Relaxed crystal structures

Ti3CuAl2N (Fd-3m), relaxed in r2SCAN:
{"group": "Fd-3m", "origin": 2, "cell": {"a": 11.407}, "sites": [["Ti", "48f", 0.4443, 0.125, 0.125], ["Cu", "16c", 0, 0, 0], ["Al", "32e", 0.2084, 0.2084, 0.2084], ["N", "16d", 0.5, 0.5, 0.5]]}

Zr4Ir2N (Fd-3m), relaxed in r2SCAN:
{"group": "Fd-3m", "origin": 2, "cell": {"a": 12.423}, "sites": [["Zr", "16c", 0, 0, 0], ["Zr", "48f", 0.4414, 0.125, 0.125], ["Ir", "32e", 0.2159, 0.2159, 0.2159], ["N", "16d", 0.5, 0.5, 0.5]]}

Zr4Rh2N (Fd-3m), relaxed in r2SCAN:
{"group": "Fd-3m", "origin": 2, "cell": {"a": 12.393}, "sites": [["Zr", "16c", 0, 0, 0], ["Zr", "48f", 0.4421, 0.125, 0.125], ["Rh", "32e", 0.2163, 0.2163, 0.2163], ["N", "16d", 0.5, 0.5, 0.5]]}
